Relaxed structures: Fm-3m CaTe(100) on Fd-3m Si(110)

6 cells of CaTe(100) on 6 of Si(110), with [001] along [1-1-2]; the film is strained by +4.6% and −1.4% in the plane and −0.3% along its normal. The learned potential PET-MAD placed the film on the substrate, for up to three pairs of terminations. DFT then relaxed up to 6 Å on each side of the interface, with the rest of the substrate held and the rest of the film rigid, and the same atoms of each slab alone.

The interface (36 Ca, 12 H, 144 Si and 36 Te atoms), relaxed in r2SCAN+rVV10:
228
Lattice="3.8403 5.431 0 -15.3612 10.862 0 0 0 56" pbc="T T F"
H 0.008 2.223 7.554
H -5.749 4.58 7.554
H -1.909 4.58 7.554
H 1.932 4.58 7.554
H -7.672 7.654 7.554
H -3.832 7.654 7.554
H 0.008 7.654 7.554
H -13.43 10.011 7.554
H -9.589 10.011 7.554
H -5.749 10.011 7.554
H -11.513 13.085 7.554
H -7.672 13.085 7.554
Si 0.008 1.355 8.771
Si -5.753 5.451 8.77
Si -1.913 5.451 8.77
Si 1.927 5.451 8.77
Si -7.672 6.786 8.771
Si -3.832 6.786 8.771
Si 0.008 6.786 8.771
Si -13.434 10.882 8.77
Si -9.593 10.882 8.77
Si -5.753 10.882 8.77
Si -11.513 12.217 8.771
Si -7.672 12.217 8.771
Si -3.834 2.723 10.67
Si 0.006 2.723 10.67
Si -5.754 4.077 10.669
Si -1.914 4.077 10.669
Si 1.927 4.077 10.669
Si -11.515 8.154 10.67
Si -7.675 8.154 10.67
Si -3.834 8.154 10.67
Si -13.434 9.508 10.669
Si -9.594 9.508 10.669
Si -5.754 9.508 10.669
Si -11.515 13.585 10.67
Si 0.004 1.359 12.583
Si -5.758 5.435 12.584
Si -1.918 5.435 12.584
Si 1.922 5.435 12.584
Si -7.677 6.79 12.583
Si -3.836 6.79 12.583
Si 0.004 6.79 12.583
Si -13.439 10.866 12.584
Si -9.598 10.866 12.584
Si -5.758 10.866 12.584
Si -11.517 12.221 12.583
Si -7.677 12.221 12.583
Si -3.84 2.716 14.497
Si 0 2.716 14.497
Si -5.76 4.073 14.497
Si -1.92 4.073 14.497
Si 1.92 4.073 14.497
Si -11.521 8.147 14.497
Si -7.681 8.146 14.497
Si -3.84 8.146 14.497
Si -13.441 9.504 14.497
Si -9.601 9.504 14.497
Si -5.76 9.504 14.497
Si -11.521 13.578 14.497
Si 0 1.358 16.418
Si -5.76 5.431 16.418
Si -1.92 5.431 16.418
Si 1.92 5.431 16.418
Si -7.681 6.789 16.418
Si -3.84 6.789 16.418
Si 0 6.789 16.418
Si -13.441 10.862 16.418
Si -9.601 10.862 16.418
Si -5.76 10.862 16.418
Si -11.521 12.22 16.418
Si -7.681 12.22 16.418
Si -3.84 2.715 18.338
Si 0 2.716 18.338
Si -5.76 4.073 18.338
Si -1.92 4.073 18.338
Si 1.92 4.073 18.338
Si -11.521 8.146 18.338
Si -7.681 8.146 18.338
Si -3.84 8.146 18.338
Si -13.441 9.504 18.338
Si -9.601 9.504 18.338
Si -5.76 9.504 18.338
Si -11.521 13.578 18.338
Si 0 1.358 20.258
Si -5.76 5.431 20.258
Si -1.92 5.431 20.258
Si 1.92 5.431 20.258
Si -7.681 6.789 20.258
Si -3.84 6.789 20.258
Si 0 6.789 20.258
Si -13.441 10.862 20.258
Si -9.601 10.862 20.258
Si -5.76 10.862 20.258
Si -11.521 12.22 20.258
Si -7.681 12.22 20.258
Si -3.84 2.715 22.178
Si 0 2.716 22.178
Si -5.76 4.073 22.178
Si -1.92 4.073 22.178
Si 1.92 4.073 22.178
Si -11.521 8.146 22.178
Si -7.681 8.146 22.178
Si -3.84 8.146 22.178
Si -13.441 9.504 22.178
Si -9.601 9.504 22.178
Si -5.76 9.504 22.178
Si -11.521 13.578 22.178
Si 0 1.358 24.098
Si -5.76 5.431 24.098
Si -1.92 5.431 24.098
Si 1.92 5.431 24.098
Si -7.681 6.789 24.098
Si -3.84 6.789 24.098
Si 0 6.789 24.098
Si -13.441 10.862 24.098
Si -9.601 10.862 24.098
Si -5.76 10.862 24.098
Si -11.521 12.22 24.098
Si -7.681 12.22 24.098
Si -3.843 2.728 26.002
Si 0.014 2.74 26.004
Si -1.918 4.078 26.045
Si 1.938 4.088 26.035
Si -11.517 8.146 26.043
Si -3.852 8.134 25.995
Si -7.651 8.159 26.049
Si -9.591 9.494 26.001
Si -5.74 9.521 25.995
Si -11.536 13.561 26.041
Si -9.611 14.911 26.003
Si -1.942 9.497 26.052
Si 0.057 1.418 27.924
Si 1.964 5.515 27.936
Si -3.881 6.78 27.893
Si 0.001 6.796 27.895
Si -13.493 10.803 27.923
Si -9.588 10.86 27.893
Si -5.707 10.882 27.888
Si -11.555 12.134 27.947
Si -5.775 5.413 28.024
Si -1.938 5.485 27.957
Si -7.653 6.817 28.023
Si -7.651 12.173 27.957
Si -1.934 3.939 29.72
Si -11.498 8.29 29.723
Si -7.599 8.491 29.719
Si -1.989 9.176 29.724
Si 1.908 4.051 29.756
Si -11.513 13.587 29.79
Si 0.017 2.66 29.907
Si -3.983 7.968 29.87
Si 0.018 7.991 29.876
Si -13.456 9.559 29.904
Si -9.611 9.669 29.876
Si -5.606 9.7 29.868
Te 2.423 5.43 32.315
Te -11.971 12.262 32.277
Te -1.91 4.781 32.369
Te -7.641 12.915 32.381
Ca -4.378 6.721 32.504
Te -7.195 8.152 32.543
Te -2.356 9.541 32.527
Ca -5.172 10.973 32.494
Ca -0.01 7.399 32.64
Ca -9.519 10.303 32.634
Ca 0.58 2.819 32.66
Ca -10.127 14.893 32.66
Te 0.624 2.905 35.74
Ca -1.92 4.768 35.67
Ca 2.534 5.607 35.678
Te -4.397 6.657 35.699
Te 0.035 7.473 35.737
Ca -7.043 8.354 35.685
Ca -2.494 9.376 35.681
Te -9.573 10.261 35.733
Te -5.139 11.069 35.698
Ca -12.062 12.137 35.659
Ca -7.612 12.962 35.672
Te -10.149 14.834 35.736
Ca 0.678 2.988 38.857
Te -1.883 4.798 38.857
Te 2.598 5.704 38.857
Ca -4.443 6.609 38.857
Ca 0.038 7.514 38.857
Te -7.003 8.419 38.857
Te -2.523 9.324 38.857
Ca -9.563 10.229 38.857
Ca -5.083 11.134 38.857
Te -12.123 12.04 38.857
Te -7.643 12.945 38.857
Ca -10.203 14.755 38.857
Te 0.678 2.988 42.026
Ca -1.883 4.798 42.026
Ca 2.598 5.704 42.026
Te -4.443 6.609 42.026
Te 0.038 7.514 42.026
Ca -7.003 8.419 42.026
Ca -2.523 9.324 42.026
Te -9.563 10.229 42.026
Te -5.083 11.134 42.026
Ca -12.123 12.04 42.026
Ca -7.643 12.945 42.026
Te -10.203 14.755 42.026
Ca 0.686 2.993 45.217
Te -1.883 4.795 45.166
Te 2.597 5.7 45.166
Ca -4.435 6.614 45.217
Ca 0.045 7.519 45.217
Te -7.003 8.416 45.166
Te -2.523 9.321 45.166
Ca -9.555 10.234 45.217
Ca -5.075 11.14 45.217
Te -12.124 12.036 45.166
Te -7.643 12.941 45.166
Ca -10.195 14.76 45.217
Ca -1.879 4.795 48.244
Ca 2.601 5.7 48.244
Ca -7 8.415 48.244
Ca -2.519 9.321 48.244
Ca -12.12 12.036 48.244
Ca -7.64 12.941 48.244
Te 0.678 2.983 48.406
Te -4.442 6.604 48.406
Te 0.038 7.509 48.406
Te -9.563 10.224 48.406
Te -5.082 11.129 48.406
Te -10.203 14.75 48.406

The strained slab of Fm-3m CaTe(100) alone (36 Ca and 36 Te atoms), relaxed in r2SCAN+rVV10:
72
Lattice="3.8403 5.431 0 -15.3612 10.862 0 0 0 30.24" pbc="T T F"
Te -1.848 4.885 7.159
Te 2.633 5.787 7.157
Te -6.965 8.505 7.158
Te -2.487 9.412 7.16
Te -12.085 12.122 7.157
Te -7.606 13.028 7.159
Ca 0.719 3.071 7.322
Ca -4.406 6.693 7.321
Ca 0.076 7.601 7.321
Ca -9.524 10.31 7.321
Ca -5.044 11.223 7.322
Ca -10.162 14.842 7.322
Ca -1.844 4.887 10.341
Ca 2.635 5.79 10.344
Ca -6.962 8.508 10.342
Ca -2.482 9.413 10.342
Ca -12.085 12.127 10.343
Ca -7.603 13.035 10.342
Te 0.714 3.075 10.396
Te -4.406 6.697 10.397
Te 0.073 7.602 10.396
Te -9.526 10.318 10.396
Te -5.046 11.223 10.396
Te -10.167 14.843 10.397
Ca 0.715 3.078 13.534
Te -1.845 4.889 13.534
Te 2.635 5.794 13.534
Ca -4.405 6.699 13.534
Ca 0.075 7.604 13.534
Te -6.965 8.509 13.534
Te -2.485 9.415 13.534
Ca -9.525 10.32 13.534
Ca -5.045 11.225 13.534
Te -12.086 12.13 13.534
Te -7.605 13.035 13.534
Ca -10.165 14.845 13.534
Te 0.715 3.078 16.704
Ca -1.845 4.889 16.704
Ca 2.635 5.794 16.704
Te -4.405 6.699 16.704
Te 0.075 7.604 16.704
Ca -6.965 8.509 16.704
Ca -2.485 9.415 16.704
Te -9.525 10.32 16.704
Te -5.045 11.225 16.704
Ca -12.086 12.13 16.704
Ca -7.605 13.035 16.704
Te -10.165 14.845 16.704
Te -1.845 4.885 19.843
Te 2.635 5.79 19.843
Te -6.966 8.506 19.843
Te -2.485 9.411 19.843
Te -12.086 12.127 19.843
Te -7.606 13.032 19.843
Ca 0.723 3.083 19.895
Ca -4.397 6.704 19.895
Ca 0.083 7.609 19.895
Ca -9.517 10.325 19.895
Ca -5.037 11.23 19.895
Ca -10.158 14.851 19.895
Ca -1.841 4.885 22.922
Ca 2.639 5.79 22.922
Ca -6.962 8.506 22.922
Ca -2.482 9.411 22.922
Ca -12.082 12.126 22.922
Ca -7.602 13.032 22.922
Te 0.716 3.073 23.083
Te -4.405 6.694 23.083
Te 0.076 7.599 23.083
Te -9.525 10.314 23.083
Te -5.045 11.22 23.083
Te -10.165 14.84 23.083
